Relaxed structures from a DFT study of one triplet O2 molecule in borophosphosilicate glass with three B and two P to 14 Si (modelled as Si28B6P4O75)

They can include metastable forms, forms that only their symmetry keeps from distorting, and reference structures, such as a clean host or a free molecule. Many lattices were held, and may come from another functional. Learned potentials proposed many of the starting structures, and made any amorphous part.

A cell of the film with one added O2 (6 B, 77 O, 4 P and 28 Si atoms, net moment 2 μB), relaxed in r2SCAN+rVV10:
115
Lattice="11.6022 -0.2262 0.2442 -0.2275 11.764 -0.137 0.246 -0.1383 11.7051" pbc="T T T"
O 1.088 9.846 -0.026
Si 5.831 8.451 0.156
O 4.828 9.666 0.469
O 5.225 7.014 0.611
O 2.594 3.47 0.741
O 9.748 3.601 0.727
O 8.128 10.769 0.739
Si 9.223 0.366 0.931
Si 10.245 5.122 0.963
O 7.198 8.626 1.011
O 2.309 7.934 1.161
O 4.802 0.473 1.345
O 0.164 5.42 1.259
P 1.707 9.265 1.267
B 7.884 9.686 1.531
Si 4.271 10.686 1.57
O 2.661 10.417 1.729
O 4.473 4.764 1.861
Si 5.415 6.083 1.928
P 3.047 4.122 1.955
O 6.949 5.541 1.959
O 9.314 5.884 2.027
O 0.482 2.122 2.218
O 0.496 9.337 2.249
O 1.055 1.044 2.308
B 0.95 5.895 2.27
B 8.055 6.184 2.443
O 9.43 0.816 2.495
O 2.172 5.299 2.535
O 8.328 9.665 2.817
O 5.021 10.37 2.955
O 3.159 3.148 3.18
O 0.521 6.839 3.163
O 5.063 6.914 3.262
O 7.899 7.144 3.39
Si 0.131 8.361 3.522
Si 8.608 8.505 3.913
P 9.056 0.804 4.016
O 7.492 0.964 4.022
O 10.178 8.258 4.052
O 5.22 2.131 4.445
O 9.515 2.219 4.543
Si 4.646 10.261 4.522
Si 3.735 2.727 4.642
O 3.061 10.446 4.67
O 9.369 11.47 4.669
Si 5.012 7.218 4.843
O 0.932 8.921 4.776
Si 6.288 1.13 5.122
O 5.053 8.815 5.088
O 2.836 1.567 5.305
O 0.279 1.921 5.267
O 5.439 11.436 5.295
O 1.387 5.094 5.425
O 3.625 6.62 5.405
O 7.926 8.739 5.362
O 3.76 4.024 5.607
O 10.745 4.155 5.646
Si 1.817 9.972 5.592
B 0.077 5.313 5.704
O 6.291 6.641 5.675
Si 10.551 2.554 5.768
Si 2.882 5.328 6.008
O 1.065 11.347 6.004
Si 1.465 1.188 6.082
Si 7.482 7.529 6.35
O 6.792 1.772 6.517
O 11.313 6.277 6.544
O 8.82 6.58 6.595
O 2.376 9.113 6.836
O 10 2.274 7.253
P 10.156 7.03 7.298
O 10.402 8.46 7.37
O 1.443 1.824 7.566
O 2.762 5.495 7.594
O 6.984 8.046 7.786
Si 6.758 1.463 8.107
Si 3.064 9.275 8.271
O 5.709 0.282 8.425
O 4.491 8.551 8.354
O 3.178 10.866 8.516
O 8.199 0.959 8.59
Si 9.654 1.633 8.687
O 10.062 6.321 8.704
Si 5.822 7.802 8.872
O 3.595 1.711 9.016
Si 2.041 2.152 9.036
O 6.367 2.771 8.981
Si 2.23 5.272 9.101
O 5.556 6.222 9.11
Si 4.315 0.282 9.226
O 10.633 0.46 9.154
O 1.932 3.713 9.327
O 0.848 6.033 9.345
O 2.092 8.649 9.397
O 0.294 10.605 9.567
O 9.707 2.773 9.852
B 4.717 5.515 9.933
Si 11.045 6.428 10.011
O 3.392 5.849 10.053
O 1.23 1.337 10.173
Si 0.837 9.252 10.197
O 6.345 8.381 10.282
Si 11.599 0.067 10.377
Si 6.19 3.213 10.54
O 11.262 7.94 10.525
O 5.163 4.429 10.602
O 4.518 0.038 10.809
O 7.624 3.667 11.144
O 10.333 5.655 11.21
Si 8.998 2.844 11.317
O 5.644 2.027 11.49
O 10.872 0.041 11.84
B 5.064 0.842 11.774
O 8.627 1.354 11.85

A cell of the film with one added O2 (6 B, 77 O, 4 P and 28 Si atoms, net moment 2 μB), relaxed in r2SCAN+rVV10:
115
Lattice="11.6022 -0.2262 0.2442 -0.2275 11.764 -0.137 0.246 -0.1383 11.7051" pbc="T T T"
O 1.497 8.845 -0.008
Si 5.821 8.554 0.096
O 10.737 0.468 0.347
O 8.358 1.546 0.308
O 4.811 9.79 0.318
O 9.826 3.64 0.641
O 5.19 7.133 0.567
O 8.303 10.814 0.735
O 2.547 3.309 0.868
Si 10.238 5.168 0.94
O 7.177 8.755 0.95
Si 9.287 0.463 1.059
O 0.17 5.48 1.21
O 4.782 0.587 1.302
O 2.577 10.56 1.447
Si 4.218 10.788 1.43
P 1.922 9.132 1.452
B 7.91 9.762 1.502
O 4.401 4.834 1.65
O 6.926 5.591 1.787
Si 5.382 6.12 1.822
P 3.056 4.101 1.973
O 2.785 8.099 2.024
O 9.291 5.82 2.062
O 0.551 9.291 2.197
B 0.923 5.861 2.284
B 8.014 6.187 2.366
O 9.46 0.85 2.635
O 2.129 5.241 2.551
O 8.267 9.716 2.813
O 4.946 10.413 2.813
O 0.489 6.803 3.171
O 5.085 6.79 3.239
O 3.364 3.263 3.26
O 7.834 7.17 3.287
Si 0.102 8.339 3.481
Si 8.562 8.508 3.845
O 10.136 8.25 3.917
P 9.022 0.764 4.132
O 7.456 0.89 4.062
O 7.456 4.313 4.421
Si 4.528 10.251 4.361
O 2.933 10.439 4.425
O 5.285 2.206 4.678
O 9.441 2.165 4.724
Si 3.781 2.779 4.752
Si 4.936 7.207 4.774
O 0.823 8.915 4.778
O 9.328 11.412 4.764
O 4.945 8.812 4.925
Si 6.274 1.039 5.19
O 0.288 1.918 5.204
O 5.282 11.395 5.219
O 2.85 1.574 5.281
O 3.537 6.599 5.301
O 7.905 8.732 5.3
O 1.289 5.04 5.457
Si 1.784 9.985 5.471
O 7.489 4.14 5.632
O 6.2 6.707 5.683
O 3.671 4.033 5.771
Si 10.535 2.42 5.915
O 1.058 11.351 5.944
Si 1.469 1.189 6.031
O 10.666 4.034 5.99
Si 2.782 5.374 6.013
B 11.593 5.019 6.058
Si 7.425 7.572 6.319
O 11.222 6.276 6.495
O 6.925 1.462 6.599
O 8.735 6.593 6.614
O 2.502 9.197 6.676
P 10.093 7.04 7.281
O 10.336 8.471 7.334
O 10.087 1.887 7.36
O 1.399 1.806 7.522
O 2.631 5.742 7.568
O 6.951 8.177 7.725
Si 6.857 1.249 8.196
Si 3.038 9.365 8.17
O 4.476 8.692 8.364
O 3.076 10.948 8.492
O 5.703 0.183 8.555
O 8.255 0.67 8.742
O 10.054 6.329 8.692
Si 9.738 1.302 8.817
Si 5.806 7.906 8.818
O 3.612 1.785 8.869
Si 2.05 2.217 8.943
O 6.524 2.65 8.939
O 5.521 6.319 8.982
Si 2.2 5.368 9.078
Si 4.245 0.338 9.215
O 1.938 3.79 9.157
O 1.978 8.685 9.163
O 10.735 0.162 9.378
O 0.828 6.077 9.495
B 4.748 5.551 9.809
O 9.776 2.529 9.893
O 3.419 5.843 10.019
Si 10.999 6.511 10.017
O 1.285 1.468 10.151
O 6.376 8.419 10.23
Si 0.968 9.127 10.324
O 0.656 10.682 10.337
Si 6.274 3.221 10.442
O 5.265 4.452 10.399
O 11.207 8.06 10.425
Si 11.759 0.118 10.64
O 4.314 0.206 10.822
O 7.705 3.673 11.056
O 10.263 5.803 11.245
Si 9.041 2.807 11.317
O 5.653 2.1 11.421
B 4.984 0.973 11.74

A cell of the film with one added O2 (6 B, 77 O, 4 P and 28 Si atoms, net moment 2 μB), relaxed in r2SCAN+rVV10:
115
Lattice="11.6022 -0.2262 0.2442 -0.2275 11.764 -0.137 0.246 -0.1383 11.7051" pbc="T T T"
O 1.128 9.879 -0.039
Si 5.755 8.446 0.175
O 4.737 9.644 0.5
O 5.186 6.998 0.641
O 2.529 3.473 0.756
O 9.728 3.626 0.752
O 8.112 10.792 0.781
Si 9.247 0.363 0.941
Si 10.232 5.148 0.958
O 7.134 8.662 1.003
O 2.282 7.942 1.18
O 4.741 0.464 1.315
O 0.141 5.452 1.278
P 1.676 9.272 1.274
B 7.836 9.701 1.548
Si 4.214 10.691 1.59
O 2.607 10.419 1.8
O 4.436 4.739 1.884
P 3.001 4.107 1.972
O 6.921 5.529 1.968
O 9.28 5.94 1.982
Si 5.382 6.058 1.95
O 0.417 9.322 2.196
B 0.929 5.907 2.295
B 8.023 6.195 2.435
O 9.495 0.834 2.496
O 2.14 5.291 2.566
O 8.269 9.657 2.838
O 4.997 10.405 2.963
O 3.109 3.113 3.183
O 0.509 6.851 3.193
O 5.038 6.883 3.289
O 7.866 7.137 3.4
Si 0.097 8.379 3.508
Si 8.574 8.499 3.928
P 9.085 0.819 4.012
O 7.521 0.993 3.993
O 10.146 8.258 4.058
O 5.223 2.118 4.4
Si 4.665 10.278 4.539
O 9.541 2.229 4.552
Si 3.746 2.724 4.63
O 0.925 8.992 4.717
O 3.089 10.476 4.737
O 9.373 11.477 4.669
Si 5.011 7.22 4.864
Si 6.311 1.147 5.092
O 5.071 8.821 5.076
O 0.318 1.949 5.246
O 5.493 11.444 5.287
O 2.871 1.58 5.351
O 7.911 8.729 5.387
O 1.412 5.097 5.454
O 3.625 6.647 5.455
O 3.804 4.047 5.556
O 10.768 4.181 5.62
Si 1.806 9.992 5.596
B 0.1 5.331 5.703
O 6.286 6.635 5.697
Si 10.59 2.579 5.761
Si 2.913 5.322 6.02
O 1.062 11.37 6.016
Si 1.48 1.208 6.093
Si 7.484 7.512 6.373
O 6.8 1.82 6.48
O 11.332 6.297 6.536
O 8.833 6.574 6.596
O 2.304 9.085 6.833
O 10.073 2.315 7.261
P 10.171 7.047 7.284
O 10.402 8.482 7.33
O 1.432 1.845 7.577
O 2.82 5.416 7.613
O 6.997 7.998 7.826
Si 6.771 1.517 8.073
Si 3.074 9.238 8.228
O 4.475 8.457 8.257
O 5.756 0.306 8.389
O 3.259 10.827 8.435
O 8.222 1.055 8.559
Si 9.694 1.674 8.688
O 10.087 6.359 8.698
Si 5.793 7.751 8.868
O 3.601 1.669 8.992
Si 2.054 2.13 9.047
O 6.341 2.806 8.955
Si 2.254 5.237 9.113
O 5.566 6.168 9.127
Si 4.357 0.256 9.178
O 10.637 0.47 9.157
O 0.866 6.005 9.298
O 8.269 10.195 9.343
O 1.962 3.684 9.379
O 2.14 8.656 9.406
O 0.303 10.585 9.54
O 9.755 2.796 9.87
O 8.975 9.339 9.859
B 4.717 5.486 9.961
Si 11.082 6.421 9.999
O 3.396 5.841 10.074
O 1.247 1.301 10.176
Si 0.877 9.252 10.194
O 6.218 8.369 10.292
Si 11.605 0.044 10.37
Si 6.187 3.197 10.531
O 5.148 4.402 10.644
O 11.335 7.911 10.552
O 4.552 -0.01 10.759
O 7.626 3.644 11.127
O 10.356 5.64 11.184
Si 9.014 2.849 11.322
O 5.652 1.987 11.456
B 5.058 0.806 11.736
O 10.88 -0.004 11.833
O 8.664 1.354 11.85

A cell of the film with one added O2 (6 B, 77 O, 4 P and 28 Si atoms, net moment 2 μB), relaxed in r2SCAN+rVV10:
115
Lattice="11.6022 -0.2262 0.2442 -0.2275 11.764 -0.137 0.246 -0.1383 11.7051" pbc="T T T"
O 1.492 8.84 0.011
Si 5.811 8.545 0.12
O 8.348 1.544 0.325
O 4.801 9.781 0.341
O 10.728 0.467 0.367
O 5.186 7.125 0.598
O 9.816 3.638 0.657
O 8.293 10.812 0.754
O 2.525 3.296 0.908
Si 10.22 5.165 0.968
O 7.171 8.751 0.966
Si 9.277 0.462 1.077
O 0.152 5.478 1.238
O 4.777 0.582 1.32
Si 4.208 10.784 1.448
P 1.912 9.13 1.472
B 7.899 9.76 1.52
O 2.568 10.558 1.466
O 4.378 4.833 1.673
O 6.906 5.571 1.833
Si 5.365 6.113 1.856
P 3.037 4.096 2.007
O 2.773 8.097 2.048
O 9.271 5.803 2.096
O 0.539 9.291 2.213
B 0.905 5.86 2.312
B 7.995 6.176 2.4
O 2.109 5.236 2.582
O 9.452 0.85 2.653
O 8.25 9.717 2.833
O 4.936 10.41 2.833
O 0.475 6.806 3.196
O 3.356 3.268 3.297
O 5.063 6.784 3.272
O 7.818 7.171 3.309
Si 0.088 8.343 3.501
O 10.122 8.252 3.933
Si 8.548 8.509 3.864
O 7.451 0.895 4.081
P 9.017 0.764 4.15
Si 4.518 10.255 4.38
O 2.922 10.441 4.442
O 7.519 4.349 4.552
O 5.287 2.224 4.712
O 9.441 2.163 4.743
Si 3.78 2.789 4.789
Si 4.924 7.212 4.804
O 0.807 8.925 4.797
O 9.321 11.411 4.78
O 4.937 8.818 4.948
Si 6.27 1.045 5.21
O 0.291 1.923 5.226
O 5.268 11.406 5.232
O 2.856 1.579 5.319
O 3.526 6.611 5.341
O 7.895 8.735 5.322
O 1.28 5.045 5.482
Si 1.774 9.989 5.491
O 6.189 6.712 5.71
O 3.665 4.044 5.806
O 7.473 4.134 5.755
Si 10.533 2.418 5.936
O 10.661 4.033 6.016
Si 2.77 5.382 6.046
O 1.056 11.357 5.97
Si 1.468 1.194 6.059
B 11.585 5.021 6.083
Si 7.416 7.577 6.344
O 11.212 6.277 6.521
O 6.928 1.452 6.62
O 8.726 6.6 6.644
O 2.492 9.198 6.694
P 10.086 7.041 7.31
O 10.082 1.879 7.378
O 10.334 8.472 7.366
O 1.392 1.811 7.55
O 2.607 5.749 7.601
O 6.938 8.184 7.748
Si 6.854 1.24 8.216
Si 3.025 9.363 8.189
O 4.461 8.688 8.387
O 3.066 10.946 8.513
O 5.696 0.177 8.572
O 10.048 6.327 8.72
O 8.251 0.662 8.764
Si 9.733 1.296 8.836
Si 5.791 7.902 8.838
O 3.607 1.783 8.893
Si 2.045 2.218 8.971
O 6.519 2.642 8.958
O 5.508 6.314 8.993
Si 2.188 5.369 9.113
Si 4.238 0.334 9.234
O 1.935 3.789 9.19
O 1.96 8.683 9.179
O 10.734 0.159 9.398
O 0.816 6.072 9.542
B 4.739 5.548 9.826
O 9.768 2.525 9.91
O 3.412 5.845 10.046
Si 10.986 6.511 10.051
O 1.281 1.466 10.177
O 6.36 8.406 10.253
Si 0.958 9.125 10.347
O 5.256 4.447 10.412
O 0.651 10.681 10.365
Si 6.266 3.216 10.458
O 11.194 8.061 10.453
Si 11.753 0.116 10.663
O 4.311 0.198 10.84
O 7.697 3.671 11.072
Si 9.032 2.804 11.333
O 10.241 5.81 11.279
O 5.644 2.098 11.44
B 4.979 0.968 11.758

A cell of the film with one added O2 (6 B, 77 O, 4 P and 28 Si atoms, net moment 2 μB), relaxed in r2SCAN+rVV10:
115
Lattice="11.6022 -0.2262 0.2442 -0.2275 11.764 -0.137 0.246 -0.1383 11.7051" pbc="T T T"
Si 5.836 8.483 0.068
O 10.681 0.424 0.319
O 8.301 1.502 0.277
O 4.83 9.718 0.309
O 5.212 7.059 0.536
O 9.78 3.583 0.634
O 8.249 10.78 0.732
O 2.521 3.324 0.794
Si 10.204 5.11 0.925
O 7.199 8.679 0.914
Si 9.234 0.43 1.038
O 0.134 5.427 1.197
O 4.749 0.511 1.286
P 1.909 9.024 1.377
O 2.585 10.442 1.431
Si 4.218 10.705 1.416
B 7.888 9.709 1.487
O 4.366 4.803 1.673
O 6.889 5.512 1.839
Si 5.358 6.08 1.824
P 3.014 4.063 1.941
O 2.744 7.955 1.923
O 9.26 5.769 2.043
O 0.528 9.175 2.107
O 1.199 1.152 2.296
B 0.882 5.805 2.277
B 7.988 6.127 2.375
O 9.425 0.845 2.605
O 2.081 5.177 2.554
O 8.23 9.668 2.801
O 4.956 10.345 2.8
O 0.688 0.227 2.917
O 3.302 3.175 3.199
O 0.441 6.74 3.17
O 5.048 6.814 3.208
O 7.824 7.117 3.291
Si 0.081 8.29 3.438
Si 8.543 8.465 3.833
O 10.12 8.232 3.894
O 7.434 0.895 4.035
P 8.997 0.768 4.106
Si 4.534 10.229 4.351
O 2.938 10.43 4.387
O 5.255 2.201 4.626
O 9.419 2.171 4.697
Si 3.742 2.749 4.703
O 0.827 8.9 4.706
O 9.303 11.417 4.739
Si 4.91 7.188 4.756
O 4.936 8.793 4.943
Si 6.25 1.049 5.157
O 0.269 1.929 5.21
O 5.278 11.392 5.191
O 2.828 1.547 5.267
O 3.507 6.59 5.284
O 7.883 8.684 5.288
O 1.252 5.037 5.436
Si 1.776 9.97 5.416
O 6.177 6.642 5.635
O 3.633 4.02 5.697
Si 10.505 2.421 5.9
O 1.031 11.324 5.893
Si 1.444 1.163 6.014
O 10.632 4.034 5.98
B 11.56 5.017 6.041
Si 2.752 5.356 5.981
Si 7.388 7.514 6.29
O 11.193 6.274 6.483
O 6.886 1.504 6.566
O 8.696 6.538 6.598
O 2.498 9.183 6.62
O 10.052 1.881 7.341
P 10.044 7.006 7.271
O 10.262 8.441 7.334
O 1.382 1.741 7.519
O 2.616 5.688 7.546
O 6.883 8.118 7.685
Si 2.994 9.327 8.13
Si 6.814 1.238 8.158
O 4.417 8.636 8.375
O 5.662 0.156 8.478
O 3.043 10.906 8.476
O 8.212 0.65 8.694
O 10.01 6.284 8.675
Si 9.693 1.283 8.79
Si 5.758 7.849 8.798
O 3.58 1.742 8.889
Si 2.017 2.169 8.943
O 6.472 2.612 8.943
O 5.475 6.263 8.973
O 1.897 3.743 9.137
Si 2.164 5.321 9.053
O 1.881 8.653 9.069
Si 4.225 0.29 9.188
O 10.689 0.141 9.348
O 0.789 6.034 9.453
B 4.699 5.503 9.805
O 9.721 2.503 9.874
O 3.37 5.803 10.006
Si 10.959 6.456 9.998
O 1.242 1.424 10.147
O 6.365 8.359 10.197
Si 0.915 9.084 10.27
O 0.589 10.636 10.306
Si 6.222 3.178 10.447
O 5.208 4.406 10.405
O 11.159 8.002 10.421
Si 11.705 0.079 10.614
O 4.341 0.126 10.788
O 7.654 3.64 11.055
O 10.233 5.731 11.222
Si 8.99 2.769 11.302
O 5.611 2.054 11.431
O 1.753 8.669 11.606
B 4.971 0.904 11.726

A cell of the film with one added O2 (6 B, 77 O, 4 P and 28 Si atoms, net moment 2 μB), relaxed in r2SCAN+rVV10:
115
Lattice="11.6022 -0.2262 0.2442 -0.2275 11.764 -0.137 0.246 -0.1383 11.7051" pbc="T T T"
Si 5.832 8.527 0.125
O 1.31 8.925 0.076
O 10.582 0.316 0.281
O 8.338 1.627 0.296
O 4.811 9.76 0.302
O 9.929 3.647 0.54
O 5.211 7.095 0.575
O 2.526 3.436 0.825
O 10.214 9.375 0.832
Si 10.275 5.176 0.913
O 7.985 10.95 0.878
Si 9.173 0.485 1.059
O 7.134 8.76 1.052
O 0.193 5.538 1.205
O 10.036 8.217 1.185
O 4.88 0.573 1.304
O 2.617 10.597 1.413
Si 4.262 10.782 1.415
P 1.923 9.189 1.474
B 7.76 9.828 1.622
O 4.406 4.844 1.775
O 6.922 5.578 1.881
Si 5.39 6.135 1.874
O 2.796 8.111 1.937
P 3.019 4.149 1.989
O 9.289 5.709 2.06
B 0.921 5.928 2.291
B 8.049 6.152 2.406
O 0.666 9.414 2.373
O 9.496 0.892 2.608
O 2.118 5.301 2.586
O 4.958 10.381 2.811
O 8.2 9.753 2.904
O 3.23 3.23 3.242
O 0.465 6.873 3.166
O 5.104 6.901 3.246
O 7.947 7.157 3.315
Si 0.14 8.4 3.57
Si 8.588 8.53 3.891
O 7.482 0.983 4.015
O 10.178 8.384 3.989
P 9.044 0.838 4.104
Si 4.579 10.277 4.375
O 2.979 10.425 4.469
O 5.272 2.255 4.557
O 9.486 2.242 4.674
Si 3.765 2.802 4.717
Si 4.963 7.254 4.798
O 9.33 11.497 4.764
O 0.882 8.871 4.899
O 5.015 8.858 4.987
Si 6.284 1.134 5.123
O 0.326 1.917 5.204
O 5.331 11.468 5.171
O 2.889 1.6 5.34
O 3.555 6.661 5.321
O 7.917 8.707 5.345
O 1.331 5.08 5.454
Si 1.845 9.979 5.537
O 3.717 4.082 5.705
O 6.212 6.679 5.68
B 0.033 5.264 5.813
Si 10.571 2.436 5.887
O 10.723 4.043 6
Si 2.825 5.405 6.008
O 1.101 11.35 5.964
Si 1.493 1.19 6.055
Si 7.446 7.519 6.331
O 6.899 1.639 6.528
O 11.247 6.29 6.489
O 8.745 6.515 6.579
O 2.565 9.22 6.76
O 10.081 1.883 7.307
P 10.079 7.001 7.265
O 10.268 8.44 7.33
O 1.389 1.779 7.554
O 2.696 5.707 7.579
O 7.004 8.094 7.759
Si 6.817 1.361 8.118
Si 3.12 9.397 8.246
O 5.638 0.302 8.395
O 4.583 8.775 8.418
O 3.088 10.98 8.559
O 8.194 0.725 8.658
O 10.043 6.274 8.668
Si 9.699 1.296 8.751
O 6.497 2.72 8.943
Si 5.858 7.897 8.863
O 3.541 1.815 9.005
Si 1.972 2.215 8.998
O 5.479 6.333 9.022
Si 2.203 5.35 9.076
Si 4.263 0.39 9.221
O 1.858 3.791 9.162
O 10.655 0.121 9.31
O 2.121 8.683 9.282
O 0.839 6.092 9.443
O 9.773 2.513 9.835
B 4.734 5.556 9.864
Si 11.01 6.511 9.967
O 3.395 5.798 10.058
O 1.134 1.496 10.177
O 0.648 10.697 10.224
O 11.239 8.077 10.254
O 6.465 8.375 10.274
Si 0.974 9.146 10.301
Si 6.314 3.272 10.464
O 5.29 4.491 10.481
Si 11.656 0.081 10.59
O 4.516 0.204 10.799
O 7.767 3.746 11.012
O 10.297 5.858 11.242
Si 9.082 2.844 11.264
O 5.746 2.144 11.472
B 5.126 0.979 11.749

A cell of the film with one added O2 (6 B, 77 O, 4 P and 28 Si atoms, net moment 2 μB), relaxed in r2SCAN+rVV10:
115
Lattice="11.586 -0.1033 0.2494 -0.1051 11.793 0.2544 0.2481 0.2535 11.7058" pbc="T T T"
O 8.39 1.155 0.438
Si 7.29 2.357 0.42
O -0.025 9.658 0.436
Si 1.847 6.978 0.728
O 2.147 8.601 0.804
O 0.268 6.721 0.893
O 1.882 11.081 0.866
O 5.901 1.739 1.012
O 9.561 7.977 1.049
Si 5.42 10.307 1.204
O 7.77 3.593 1.323
O 7.015 10.632 1.256
B 5.947 7.657 1.351
O 5.184 8.769 1.622
O 0.081 0.923 1.661
O 9.571 5.426 1.797
Si 10.386 6.788 1.787
Si 1.442 0.1 1.926
O 2.708 6.258 1.897
O 2.584 1.162 2.271
Si 8.938 4.05 2.341
O 4.763 11.32 2.288
Si 5.528 0.98 2.392
O 10.018 2.847 2.387
O 6.156 6.786 2.38
O 9.354 0.253 2.938
Si 10.515 1.399 2.883
O 6.838 0.849 3.297
B 3.183 1.747 3.336
O 4.538 1.868 3.313
O 10.65 7.316 3.331
O 1.086 10.832 3.366
Si 2.723 6.249 3.521
O 8.271 4.301 3.786
O 1.402 7.143 3.947
Si 5.698 7.061 3.929
Si 8.123 0.213 3.99
O 4.086 6.906 4.068
O 2.551 4.801 4.172
O 11.002 1.571 4.443
O 2.491 2.237 4.395
P 11.482 6.573 4.433
O 6.065 8.545 4.408
O 11.28 5.131 4.463
B 1.483 10.552 4.637
O 6.519 6.025 4.836
O 7.733 10.508 4.757
Si 7.546 4.816 5.122
O 2.733 10.906 5.057
O 8.531 1.164 5.241
Si 2.812 3.601 5.212
Si 6.511 9.695 5.43
O 0.576 9.926 5.442
Si 10.003 1.619 5.721
O 4.346 3.739 5.694
O 11.106 7.354 5.715
O 5.284 10.732 5.665
O 6.717 3.594 5.766
B 5.497 3.156 6.164
O 8.67 5.282 6.212
Si 0.298 8.61 6.316
Si 3.79 10.76 6.283
O 9.985 3.033 6.459
O 1.812 3.581 6.488
O 10.496 0.508 6.817
O 1.683 8.001 6.843
O 6.985 9.026 6.824
O 3.705 0.211 7.025
O 5.468 2.122 7.046
O 3.593 9.392 7.1
Si 9.438 4.312 7.266
B 2.776 8.418 7.557
O 10.864 8.823 7.742
O 0.885 1.374 7.772
Si 4.358 1.371 7.944
Si 1.708 2.783 7.892
O 10.758 5.013 7.957
P 11.009 0.763 8.281
O 3.168 2.366 8.415
O 8.383 3.923 8.412
Si 7.246 9.336 8.384
O 8.697 10.038 8.574
O 3.096 7.784 8.707
O 0.877 3.701 8.935
O 5.824 4.448 8.92
O 1.048 6.13 8.895
Si 10.238 9.712 8.904
O 6.057 10.299 8.906
O 3.561 5.231 9.022
O 10.191 1.618 9.127
O 11.095 11.098 9.052
O 7.262 7.981 9.249
O 5.085 0.806 9.259
P 11.566 4.885 9.305
B 4.892 5.355 9.336
Si 2.556 6.455 9.432
Si 7.336 4.268 9.566
O 5.251 6.458 10.08
Si 5.863 11.39 10.084
O 7.703 5.659 10.33
O 10.41 8.894 10.286
O 2.015 10.133 10.325
Si 6.766 6.972 10.399
O 10.774 4.935 10.52
O 7.359 11.827 10.535
O 7.24 3.074 10.625
O 2.546 6.641 11.024
O 5.124 10.791 11.402
O 2.806 3.375 11.519
P 1.729 10.069 11.748
O 3.887 3.85 11.845
O 6.745 7.715 11.825
Si 10.343 9.426 11.805
O 9.526 10.801 11.795
Si 8.207 11.699 11.91

A cell of the film with one added O2 (6 B, 77 O, 4 P and 28 Si atoms, net moment 2 μB), relaxed in r2SCAN+rVV10:
115
Lattice="11.586 -0.1033 0.2494 -0.1051 11.793 0.2544 0.2481 0.2535 11.7058" pbc="T T T"
O 3.79 3.779 0.322
O 8.408 1.138 0.435
Si 7.309 2.34 0.421
O -0.032 9.654 0.421
Si 1.85 6.987 0.731
O 4.726 4.389 0.825
O 2.144 8.612 0.796
O 1.868 11.091 0.838
O 0.272 6.72 0.886
O 5.924 1.708 1.011
O 9.561 7.959 1.034
Si 5.413 10.3 1.215
O 7.783 3.574 1.328
O 7.008 10.625 1.264
B 5.94 7.648 1.361
O 5.177 8.761 1.631
O 0.073 0.916 1.668
O 9.58 5.416 1.8
Si 10.39 6.781 1.782
Si 1.445 0.105 1.908
O 2.703 6.284 1.913
O 2.585 1.176 2.235
Si 8.943 4.044 2.35
O 4.758 11.312 2.301
Si 5.531 0.97 2.396
O 10.024 2.845 2.412
O 6.157 6.784 2.395
Si 10.514 1.392 2.898
O 9.346 0.253 2.95
O 6.826 0.839 3.322
B 3.179 1.763 3.302
O 4.535 1.88 3.288
O 10.653 7.321 3.322
O 1.115 10.831 3.346
Si 2.722 6.269 3.536
O 8.265 4.309 3.787
Si 5.699 7.065 3.942
Si 8.12 0.212 4.008
O 1.399 7.159 3.964
O 4.085 6.925 4.081
O 2.555 4.82 4.184
O 2.481 2.254 4.357
P 11.478 6.587 4.437
O 6.077 8.547 4.419
O 11.005 1.556 4.458
O 11.279 5.145 4.474
B 1.502 10.557 4.621
O 7.742 10.507 4.783
O 6.51 6.023 4.851
O 2.749 10.916 5.047
Si 7.543 4.816 5.128
Si 2.811 3.599 5.202
O 8.53 1.169 5.254
Si 6.518 9.692 5.449
O 0.591 9.936 5.423
Si 10.004 1.619 5.735
O 4.346 3.718 5.686
O 11.09 7.377 5.711
O 5.29 10.726 5.686
O 6.717 3.591 5.768
B 5.499 3.147 6.165
O 8.669 5.282 6.215
Si 0.287 8.634 6.308
Si 3.79 10.763 6.287
O 9.99 3.038 6.463
O 1.813 3.566 6.479
O 10.491 0.512 6.838
O 6.987 9.018 6.842
O 1.654 8.013 6.866
O 3.701 0.218 7.023
O 5.474 2.119 7.056
O 3.572 9.397 7.101
Si 9.44 4.315 7.271
B 2.757 8.425 7.566
O 10.841 8.875 7.715
O 0.887 1.375 7.784
Si 4.357 1.371 7.948
Si 1.712 2.784 7.892
O 10.759 5.019 7.962
P 11.007 0.778 8.299
O 3.172 2.37 8.417
O 8.383 3.927 8.416
Si 7.246 9.337 8.401
O 8.685 10.064 8.589
O 3.091 7.784 8.708
O 0.885 3.708 8.931
O 5.821 4.436 8.933
O 1.044 6.136 8.916
Si 10.228 9.732 8.905
O 6.043 10.282 8.923
O 3.559 5.23 9.025
O 10.195 1.648 9.136
O 11.081 11.117 9.084
O 5.076 0.797 9.263
P 11.565 4.885 9.311
B 4.893 5.358 9.325
O 7.293 7.985 9.271
Si 2.558 6.456 9.44
Si 7.337 4.261 9.573
O 5.257 6.477 10.042
Si 5.85 11.382 10.095
O 7.696 5.651 10.342
O 10.412 8.885 10.268
O 2.007 10.126 10.307
Si 6.768 6.97 10.402
O 10.77 4.922 10.524
O 7.345 11.822 10.543
O 7.251 3.063 10.628
O 2.565 6.642 11.033
O 5.112 10.786 11.414
P 1.721 10.072 11.731
O 6.729 7.699 11.833
Si 10.339 9.41 11.791
O 9.511 10.776 11.784
Si 8.201 11.684 11.913
